Relaxed surfaces of RhPdBi6 (Pmmn)

Miller indices refer to the conventional cell with roughly a = 9.8 Å, b = 9.8 Å, c = 9.8 Å. A slab's termination, or an adsorbate's site, needn't be the most stable one. Unless it was free, the lattice is the bulk crystal's, which may come from another functional.

A (001) slab (48 Bi, 8 Pd and 8 Rh atoms), relaxed in r2SCAN with the first 32 atoms held:
64
Lattice="9.788 0 0 0 9.7938 0 0 0 32.5131" pbc="T T F"
Bi 3.295 0 12.187
Bi 6.493 0 12.187
Bi 4.894 3.358 12.271
Bi 4.894 6.436 12.271
Rh 2.447 2.448 13.065
Rh 7.341 2.448 13.065
Rh 2.447 7.345 13.065
Rh 7.341 7.345 13.065
Bi 0 1.539 13.86
Bi 1.599 4.897 13.944
Bi 8.189 4.897 13.944
Bi 0 8.255 13.86
Bi 3.351 1.585 15.484
Bi 6.437 1.585 15.484
Bi 3.351 8.209 15.484
Bi 6.437 8.209 15.484
Bi 0 1.545 17.029
Bi 1.569 4.897 17.03
Bi 8.219 4.897 17.03
Bi 0 8.249 17.029
Pd 2.447 2.448 17.965
Pd 7.341 2.448 17.965
Pd 2.447 7.345 17.965
Pd 7.341 7.345 17.965
Bi 3.325 0 18.9
Bi 6.463 0 18.9
Bi 4.894 3.352 18.901
Bi 4.894 6.442 18.901
Bi 1.543 3.312 20.446
Bi 8.245 3.312 20.446
Bi 1.543 6.482 20.446
Bi 8.245 6.482 20.446
Bi 1.53 4.897 7.23
Bi 8.258 4.897 7.23
Bi 0 1.498 7.502
Bi 0 8.295 7.502
Pd 2.375 2.494 8.315
Pd 7.413 2.494 8.315
Pd 2.375 7.3 8.315
Pd 7.413 7.3 8.315
Bi 3.324 0 9.032
Bi 6.464 0 9.032
Bi 4.894 3.357 9.088
Bi 4.894 6.437 9.088
Bi 1.535 3.348 10.707
Bi 8.253 3.348 10.707
Bi 1.535 6.446 10.707
Bi 8.253 6.446 10.707
Bi 3.33 0 22.095
Bi 6.458 0 22.095
Bi 4.894 3.361 22.113
Bi 4.894 6.433 22.113
Rh 2.448 2.458 22.848
Rh 7.34 2.458 22.848
Rh 2.448 7.335 22.848
Rh 7.34 7.335 22.848
Bi 0 1.457 23.336
Bi 0 8.337 23.336
Bi 1.538 4.897 23.679
Bi 8.25 4.897 23.679
Bi 3.348 1.55 25.259
Bi 6.44 1.55 25.259
Bi 3.348 8.244 25.259
Bi 6.44 8.244 25.259

A (001) slab (48 Bi, 8 Pd and 8 Rh atoms), relaxed in r2SCAN with the first 32 atoms held:
64
Lattice="9.788 0 0 0 9.7938 0 0 0 32.5189" pbc="T T F"
Bi 1.543 3.312 12.193
Bi 8.245 3.312 12.193
Bi 1.543 6.482 12.193
Bi 8.245 6.482 12.193
Bi 3.295 0 13.733
Bi 6.493 0 13.733
Bi 4.894 3.358 13.817
Bi 4.894 6.436 13.817
Rh 2.447 2.448 14.611
Rh 7.341 2.448 14.611
Rh 2.447 7.345 14.611
Rh 7.341 7.345 14.611
Bi 0 1.539 15.406
Bi 0 8.255 15.406
Bi 1.599 4.897 15.489
Bi 8.189 4.897 15.489
Bi 3.351 1.585 17.029
Bi 6.437 1.585 17.029
Bi 3.351 8.209 17.029
Bi 6.437 8.209 17.029
Bi 0 1.545 18.575
Bi 1.569 4.897 18.576
Bi 8.219 4.897 18.576
Bi 0 8.249 18.575
Pd 2.447 2.448 19.511
Pd 7.341 2.448 19.511
Pd 2.447 7.345 19.511
Pd 7.341 7.345 19.511
Bi 3.325 0 20.446
Bi 6.463 0 20.446
Bi 4.894 3.352 20.446
Bi 4.894 6.442 20.446
Bi 3.343 1.549 7.333
Bi 6.445 1.549 7.333
Bi 3.343 8.245 7.333
Bi 6.445 8.245 7.333
Bi 1.521 4.897 8.629
Bi 8.267 4.897 8.629
Bi 0 1.522 8.836
Bi 0 8.271 8.836
Pd 2.436 2.473 9.767
Pd 7.352 2.473 9.767
Pd 2.436 7.32 9.767
Pd 7.352 7.32 9.767
Bi 3.332 0 10.553
Bi 6.456 0 10.553
Bi 4.894 3.37 10.646
Bi 4.894 6.424 10.646
Bi 1.534 3.337 21.929
Bi 8.254 3.337 21.929
Bi 1.534 6.456 21.929
Bi 8.254 6.456 21.929
Bi 3.302 0 23.594
Bi 6.486 0 23.594
Bi 4.894 3.347 23.624
Bi 4.894 6.447 23.624
Rh 2.373 2.5 24.236
Rh 7.415 2.5 24.236
Rh 2.373 7.294 24.236
Rh 7.415 7.294 24.236
Bi 0 1.501 24.896
Bi 0 8.292 24.896
Bi 1.571 4.897 25.219
Bi 8.217 4.897 25.219

A (100) slab (48 Bi, 8 Pd and 8 Rh atoms), relaxed in r2SCAN with the first 32 atoms held:
64
Lattice="9.7938 0 0 0 9.7994 0 0 0 32.4927" pbc="T T F"
Bi 4.897 3.965 12.149
Bi 3.312 7.381 12.124
Bi 6.482 7.381 12.124
Bi 4.897 0.878 12.179
Rh 2.448 0 13.028
Rh 7.345 0 13.028
Pd 2.448 4.9 13.028
Pd 7.345 4.9 13.028
Bi 1.585 2.418 13.931
Bi 8.209 2.418 13.931
Bi 0 5.834 13.906
Bi 0 8.921 13.876
Bi 3.352 5.835 15.475
Bi 6.442 5.835 15.475
Bi 3.358 9.005 15.475
Bi 6.436 9.005 15.475
Bi 1.585 2.418 17.018
Bi 8.209 2.418 17.018
Bi 0 5.834 17.043
Bi 0 8.921 17.073
Rh 2.448 0 17.922
Rh 7.345 0 17.922
Pd 2.448 4.9 17.922
Pd 7.345 4.9 17.922
Bi 4.897 0.878 18.77
Bi 4.897 3.965 18.8
Bi 3.312 7.381 18.825
Bi 6.482 7.381 18.825
Bi 1.539 0.794 20.369
Bi 8.255 0.794 20.369
Bi 1.545 3.964 20.369
Bi 8.249 3.964 20.369
Bi 1.558 2.435 7.276
Bi 8.235 2.435 7.276
Bi 0 5.902 7.487
Bi 0 8.879 7.674
Rh 2.378 0.082 8.325
Rh 7.416 0.082 8.325
Pd 2.382 4.89 8.268
Pd 7.412 4.89 8.268
Bi 4.897 0.909 8.977
Bi 4.897 3.998 9.008
Bi 3.319 7.397 8.97
Bi 6.475 7.397 8.97
Bi 1.536 3.949 10.62
Bi 8.257 3.949 10.62
Bi 1.53 0.846 10.658
Bi 8.264 0.846 10.658
Bi 4.897 0.83 21.996
Bi 4.897 3.905 21.97
Bi 3.334 7.331 22.006
Bi 6.459 7.331 22.006
Pd 2.431 4.856 22.783
Pd 7.363 4.856 22.783
Rh 2.428 9.765 22.774
Rh 7.366 9.765 22.774
Bi 0 8.721 23.194
Bi 1.531 2.367 23.777
Bi 8.262 2.367 23.777
Bi 0 5.789 23.779
Bi 3.345 5.794 25.22
Bi 6.448 5.794 25.22
Bi 3.349 8.888 25.193
Bi 6.444 8.888 25.193

A (010) slab (48 Bi, 8 Pd and 8 Rh atoms), relaxed in r2SCAN with the first 32 atoms held:
64
Lattice="9.788 0 0 0 9.7994 0 0 0 32.5087" pbc="T T F"
Bi 0 5.835 12.133
Bi 0 9.005 12.127
Bi 3.351 7.381 12.173
Bi 6.437 7.381 12.173
Rh 2.447 0 13.036
Rh 7.341 0 13.036
Pd 2.447 4.9 13.036
Pd 7.341 4.9 13.036
Bi 4.894 0.794 13.946
Bi 1.543 2.418 13.9
Bi 8.245 2.418 13.9
Bi 4.894 3.964 13.94
Bi 1.569 5.834 15.485
Bi 8.219 5.834 15.485
Bi 1.599 8.921 15.485
Bi 8.189 8.921 15.485
Bi 4.894 0.794 17.024
Bi 4.894 3.964 17.03
Bi 1.543 2.418 17.07
Bi 8.245 2.418 17.07
Rh 2.447 0 17.933
Rh 7.341 0 17.933
Pd 2.447 4.9 17.933
Pd 7.341 4.9 17.933
Bi 0 5.835 18.837
Bi 3.351 7.381 18.797
Bi 6.437 7.381 18.797
Bi 0 9.005 18.843
Bi 3.295 0.878 20.382
Bi 6.493 0.878 20.382
Bi 3.325 3.965 20.382
Bi 6.463 3.965 20.382
Bi 4.894 0.902 7.323
Bi 4.894 4.012 7.253
Bi 1.495 2.476 7.593
Bi 8.293 2.476 7.593
Rh 2.501 0.135 8.338
Rh 7.287 0.135 8.338
Pd 2.481 4.902 8.267
Pd 7.307 4.902 8.267
Bi 0 5.885 8.98
Bi 3.35 7.432 8.997
Bi 6.438 7.432 8.997
Bi 0 9.038 8.988
Bi 3.353 3.995 10.621
Bi 6.435 3.995 10.621
Bi 3.329 0.93 10.672
Bi 6.459 0.93 10.672
Bi 0 5.849 22.017
Bi 3.36 7.389 21.994
Bi 6.428 7.389 21.994
Bi 0 8.963 22.012
Rh 2.465 0.001 22.805
Rh 7.323 0.001 22.805
Pd 2.468 4.909 22.785
Pd 7.32 4.909 22.785
Bi 1.473 2.432 23.404
Bi 8.315 2.432 23.404
Bi 4.894 0.88 23.753
Bi 4.894 3.947 23.841
Bi 1.547 5.774 25.24
Bi 8.241 5.774 25.24
Bi 1.549 8.863 25.209
Bi 8.239 8.863 25.209

A (011) slab (48 Bi, 8 Pd and 8 Rh atoms), relaxed in r2SCAN with the first 22 atoms held:
64
Lattice="9.788 0 0 0 13.8545 0 0 0 27.2948" pbc="T T F"
Pd 2.447 5.188 11.837
Pd 7.341 5.188 11.837
Rh 2.447 12.116 11.837
Rh 7.341 12.116 11.837
Bi 3.295 0.613 12.948
Bi 6.493 0.613 12.948
Bi 1.569 7.58 12.908
Bi 8.219 7.58 12.908
Bi 0 12.197 13.042
Bi 4.894 5.166 13.138
Bi 1.543 4.044 14.202
Bi 8.245 4.044 14.202
Bi 3.351 11.016 14.157
Bi 6.437 11.016 14.157
Bi 0 0.518 15.219
Rh 2.447 1.723 15.301
Rh 7.341 1.723 15.301
Bi 4.894 7.349 15.323
Pd 2.447 8.65 15.301
Pd 7.341 8.65 15.301
Bi 0 9.951 15.278
Bi 4.894 2.928 15.382
Bi 3.354 3.92 7.342
Bi 6.434 3.92 7.342
Bi 1.561 10.837 7.333
Bi 8.227 10.837 7.333
Bi 4.894 0.23 8.188
Bi 0 7.453 8.23
Pd 2.544 1.61 8.533
Pd 7.244 1.61 8.533
Bi 0 2.685 8.51
Rh 2.381 8.622 8.614
Rh 7.407 8.622 8.614
Bi 4.894 9.499 8.692
Bi 3.346 6.226 9.429
Bi 6.443 6.226 9.429
Bi 1.552 13.119 9.459
Bi 8.236 13.119 9.459
Bi 0 5.067 10.428
Bi 4.894 11.961 10.556
Bi 3.346 2.826 10.757
Bi 6.442 2.826 10.757
Bi 1.56 9.801 10.778
Bi 8.228 9.801 10.778
Bi 3.373 13.278 16.335
Bi 6.415 13.278 16.335
Bi 1.527 6.294 16.39
Bi 8.261 6.294 16.39
Bi 0 12.189 17.593
Bi 1.592 2.636 17.748
Bi 8.196 2.636 17.748
Bi 4.894 5.103 17.682
Bi 3.323 9.525 17.876
Bi 6.465 9.525 17.876
Rh 2.34 5.172 18.6
Rh 7.448 5.172 18.6
Pd 2.526 12.102 18.614
Pd 7.262 12.102 18.614
Bi 0 5.002 19.714
Bi 4.894 11.719 19.82
Bi 1.543 0.417 19.903
Bi 8.245 0.417 19.903
Bi 3.336 7.256 19.96
Bi 6.452 7.256 19.96

A (100) slab (96 Bi, 16 Pd and 16 Rh atoms), relaxed in r2SCAN:
128
Lattice="9.7994 0 0 0 19.5875 0 0 0 34.0361" pbc="T T F"
Bi 5.854 13.137 7.283
Bi 8.953 13.141 7.324
Bi 5.854 16.244 7.283
Bi 8.953 16.24 7.324
Bi 2.407 11.335 8.718
Bi 2.407 18.046 8.718
Bi 2.41 1.541 8.838
Bi 2.41 8.253 8.838
Bi 5.857 0.027 8.852
Bi 5.857 9.767 8.852
Bi 8.81 0.016 9.278
Bi 8.81 9.777 9.278
Pd 4.885 12.218 9.707
Pd 4.885 17.163 9.707
Pd 4.873 2.376 9.8
Pd 4.873 7.418 9.8
Rh 0.019 12.21 9.751
Rh 0.019 17.171 9.751
Rh 0.077 2.37 9.887
Rh 0.077 7.424 9.887
Bi 7.384 3.328 10.393
Bi 7.384 6.465 10.393
Bi 7.369 13.124 10.444
Bi 7.369 16.257 10.444
Bi 0.886 4.897 10.511
Bi 3.981 4.897 10.483
Bi 0.879 14.691 10.519
Bi 3.939 14.691 10.525
Bi 3.962 11.334 12.12
Bi 3.962 18.047 12.12
Bi 0.86 1.502 12.234
Bi 3.966 1.535 12.184
Bi 0.86 8.292 12.234
Bi 3.966 8.259 12.184
Bi 0.838 11.355 12.169
Bi 0.838 18.026 12.169
Bi 7.38 3.303 13.518
Bi 7.38 6.491 13.518
Bi 3.991 4.897 13.611
Bi 7.381 13.113 13.625
Bi 7.381 16.269 13.625
Bi 0.87 4.897 13.701
Bi 0.88 14.691 13.747
Bi 3.97 14.691 13.679
Pd 4.922 2.474 14.598
Rh 9.775 2.461 14.597
Pd 4.922 7.319 14.598
Rh 9.775 7.332 14.597
Pd 4.914 12.244 14.58
Rh 9.785 12.247 14.598
Pd 4.914 17.137 14.58
Rh 9.785 17.134 14.598
Bi 5.828 0.009 15.445
Bi 8.912 0.004 15.424
Bi 5.828 9.785 15.445
Bi 8.912 9.79 15.424
Bi 2.421 1.618 15.496
Bi 2.421 8.176 15.496
Bi 2.421 11.357 15.468
Bi 2.421 18.024 15.468
Bi 5.853 3.364 17.031
Bi 8.977 3.362 17.017
Bi 5.853 6.43 17.031
Bi 8.977 6.432 17.017
Bi 5.853 13.157 17.005
Bi 8.977 13.156 17.019
Bi 5.853 16.224 17.005
Bi 8.977 16.225 17.019
Bi 2.421 11.411 18.541
Bi 2.421 17.97 18.541
Bi 2.421 1.564 18.568
Bi 2.421 8.23 18.568
Bi 5.828 9.802 18.591
Bi 8.912 9.798 18.612
Bi 5.828 19.579 18.591
Bi 8.912 19.583 18.612
Rh 9.785 2.453 19.438
Rh 9.785 7.34 19.438
Pd 4.922 12.268 19.438
Rh 9.775 12.255 19.439
Pd 4.922 17.113 19.438
Rh 9.775 17.126 19.439
Pd 4.914 2.45 19.456
Pd 4.914 7.343 19.456
Bi 0.88 4.897 20.289
Bi 0.87 14.691 20.335
Bi 7.381 3.319 20.411
Bi 3.97 4.897 20.357
Bi 7.381 6.475 20.411
Bi 3.991 14.691 20.425
Bi 7.38 13.097 20.518
Bi 7.38 16.285 20.518
Bi 0.86 11.295 21.802
Bi 0.86 18.086 21.802
Bi 3.962 1.54 21.916
Bi 0.838 1.562 21.867
Bi 0.838 8.232 21.867
Bi 3.962 8.254 21.916
Bi 3.966 11.329 21.852
Bi 3.966 18.053 21.852
Bi 0.879 4.897 23.517
Bi 3.939 4.897 23.511
Bi 0.886 14.691 23.525
Bi 7.369 3.33 23.592
Bi 7.369 6.463 23.592
Bi 7.384 13.122 23.643
Bi 3.981 14.691 23.553
Bi 7.384 16.259 23.643
Rh 0.077 12.164 24.149
Rh 0.077 17.217 24.149
Pd 4.873 12.17 24.237
Pd 4.873 17.211 24.237
Rh 0.019 2.416 24.285
Pd 4.885 2.424 24.33
Rh 0.019 7.378 24.285
Pd 4.885 7.37 24.33
Bi 8.81 9.81 24.758
Bi 8.81 19.571 24.758
Bi 5.857 9.821 25.185
Bi 2.41 11.335 25.198
Bi 2.41 18.046 25.198
Bi 5.857 19.561 25.185
Bi 2.407 1.541 25.318
Bi 2.407 8.253 25.318
Bi 8.953 3.348 26.712
Bi 8.953 6.446 26.712
Bi 5.854 3.343 26.754
Bi 5.854 6.451 26.754

A (010) slab (96 Bi, 16 Pd and 16 Rh atoms), relaxed in r2SCAN:
128
Lattice="13.8504 0 0 0.0161 13.8504 0 0 0 34.0475" pbc="T T F"
Bi 12.124 2.997 7.329
Bi 0.457 5.187 7.299
Bi 9.928 5.195 7.329
Bi 12.12 7.376 7.299
Bi 4.153 4.089 8.723
Bi 11.027 11.074 8.723
Bi 6.294 6.31 8.824
Bi 13.251 13.212 8.824
Bi 9.703 0.676 9.105
Bi 7.605 2.777 9.105
Bi 2.813 7.615 9.101
Bi 0.701 9.729 9.101
Rh 12.115 1.687 9.741
Pd 1.763 5.164 9.737
Rh 8.619 5.188 9.741
Pd 12.099 8.682 9.737
Pd 5.194 1.78 9.801
Pd 8.719 12.117 9.801
Rh 5.177 8.54 9.869
Rh 1.628 12.092 9.869
Bi 4.031 10.943 10.429
Bi 6.261 13.17 10.394
Bi 2.81 0.582 10.476
Bi 0.637 2.758 10.536
Bi 10.98 4.05 10.472
Bi 13.191 6.258 10.453
Bi 9.692 7.559 10.536
Bi 7.518 9.735 10.476
Bi 12.073 0.525 12.18
Bi 5.189 3.068 12.165
Bi 7.456 5.147 12.18
Bi 3.005 5.261 12.16
Bi 5.23 7.37 12.211
Bi 12.198 9.924 12.16
Bi 0.459 12.146 12.211
Bi 10.007 12.111 12.165
Bi 4.054 10.967 13.541
Bi 6.317 13.227 13.497
Bi 10.972 4.042 13.637
Bi 2.838 0.613 13.661
Bi 0.634 2.802 13.711
Bi 13.183 6.25 13.651
Bi 9.736 7.556 13.711
Bi 7.55 9.762 13.661
Pd 5.214 1.721 14.593
Rh 12.119 1.757 14.611
Pd 1.725 5.21 14.598
Rh 8.688 5.192 14.611
Pd 12.145 8.644 14.598
Rh 5.217 8.691 14.592
Rh 1.78 12.132 14.592
Pd 8.66 12.137 14.593
Bi 9.779 0.668 15.445
Bi 7.597 2.853 15.445
Bi 2.868 7.604 15.428
Bi 0.69 9.785 15.428
Bi 4.147 4.139 15.479
Bi 6.398 6.393 15.501
Bi 11.077 11.067 15.479
Bi 13.334 13.316 15.501
Bi 5.17 0.441 17.023
Bi 12.146 2.982 17.035
Bi 0.447 5.169 17.025
Bi 9.914 5.217 17.035
Bi 12.103 7.366 17.025
Bi 5.229 9.907 17.013
Bi 2.996 12.142 17.013
Bi 7.38 12.094 17.023
Bi 6.4 6.39 18.547
Bi 13.331 13.318 18.547
Bi 9.785 0.679 18.619
Bi 7.607 2.859 18.619
Bi 4.144 4.142 18.568
Bi 2.862 7.593 18.603
Bi 0.679 9.778 18.603
Bi 11.08 11.064 18.568
Pd 5.212 1.719 19.449
Rh 5.202 8.682 19.437
Rh 1.771 12.117 19.437
Pd 8.658 12.135 19.449
Rh 12.135 1.766 19.455
Pd 1.727 5.212 19.455
Rh 8.697 5.207 19.455
Pd 12.147 8.646 19.455
Bi 2.802 0.631 20.337
Bi 7.567 9.727 20.337
Bi 0.616 2.837 20.387
Bi 9.771 7.538 20.387
Bi 4.055 10.967 20.411
Bi 6.266 13.175 20.396
Bi 10.972 4.042 20.506
Bi 13.234 6.301 20.551
Bi 12.147 0.445 21.836
Bi 7.377 5.221 21.836
Bi 5.264 2.999 21.888
Bi 3.074 5.186 21.882
Bi 5.156 7.45 21.867
Bi 12.122 9.993 21.882
Bi 0.539 12.072 21.867
Bi 9.939 12.186 21.888
Bi 2.759 0.634 23.511
Bi 7.571 9.683 23.511
Bi 0.585 2.81 23.571
Bi 10.948 4.018 23.619
Bi 9.743 7.507 23.571
Bi 4.062 10.975 23.576
Bi 6.274 13.184 23.595
Bi 13.178 6.245 23.653
Rh 12.094 1.614 24.179
Pd 1.786 5.192 24.246
Rh 8.546 5.167 24.179
Pd 12.127 8.705 24.246
Pd 5.166 1.757 24.31
Rh 5.198 8.613 24.306
Rh 1.701 12.113 24.306
Pd 8.696 12.089 24.31
Bi 9.73 0.69 24.946
Bi 7.619 2.804 24.946
Bi 2.786 7.601 24.943
Bi 0.687 9.702 24.943
Bi 6.318 6.287 25.223
Bi 13.228 13.236 25.223
Bi 4.094 4.149 25.325
Bi 11.087 11.014 25.325
Bi 5.187 0.451 26.749
Bi 5.207 9.922 26.718
Bi 3.011 12.12 26.718
Bi 7.39 12.112 26.749
